Relaxed crystal structures

Ta5Ge3N (P63/mcm), relaxed in r2SCAN:
{"group": "P6_3/mcm", "cell": {"a": 7.539, "c": 5.46}, "sites": [["Ta", "4d", "1/3", "2/3", 0], ["Ta", "6g", 0.2314, 0, 0.25], ["Ge", "6g", 0.5951, 0, 0.25], ["N", "2b", 0, 0, 0]]}

Hf5Bi3N (P63/mcm), relaxed in r2SCAN:
{"group": "P6_3/mcm", "cell": {"a": 8.521, "c": 5.821}, "sites": [["Hf", "4d", "1/3", "2/3", 0], ["Hf", "6g", 0.2122, 0, 0.25], ["Bi", "6g", 0.5983, 0, 0.25], ["N", "2b", 0, 0, 0]]}

Ta5B3N (Cmcm), relaxed in r2SCAN:
{"group": "Cmcm", "cell": {"a": 3.225, "b": 42.123, "c": 3.149}, "sites": [["Ta", "4c", 0, 0.5303, 0.25], ["Ta", "4c", 0, 0.9266, 0.25], ["Ta", "4c", 0, 0.1345, 0.25], ["Ta", "4c", 0, 0.3239, 0.25], ["Ta", "4c", 0, 0.2196, 0.25], ["B", "4c", 0, 0.9877, 0.25], ["B", "4c", 0, 0.5914, 0.25], ["B", "4c", 0, 0.384, 0.25], ["N", "4c", 0, 0.2722, 0.25]]}

Ta5B3N (P21/m), relaxed in r2SCAN:
{"group": "P2_1/m", "cell": {"a": 4.697, "b": 3.139, "c": 15.012, "beta": 103.62}, "sites": [["Ta", "2e", 0.3229, 0.25, 0.9255], ["Ta", "2e", 0.2322, 0.25, 0.1361], ["Ta", "2e", 0.4136, 0.25, 0.7163], ["Ta", "2e", 0.1355, 0.25, 0.345], ["Ta", "2e", 0.7158, 0.25, 0.468], ["B", "2e", 0.887, 0.25, 0.9874], ["B", "2e", 0.7942, 0.25, 0.1976], ["B", "2e", 0.9772, 0.25, 0.7786], ["N", "2e", 0.0678, 0.25, 0.5889]]}
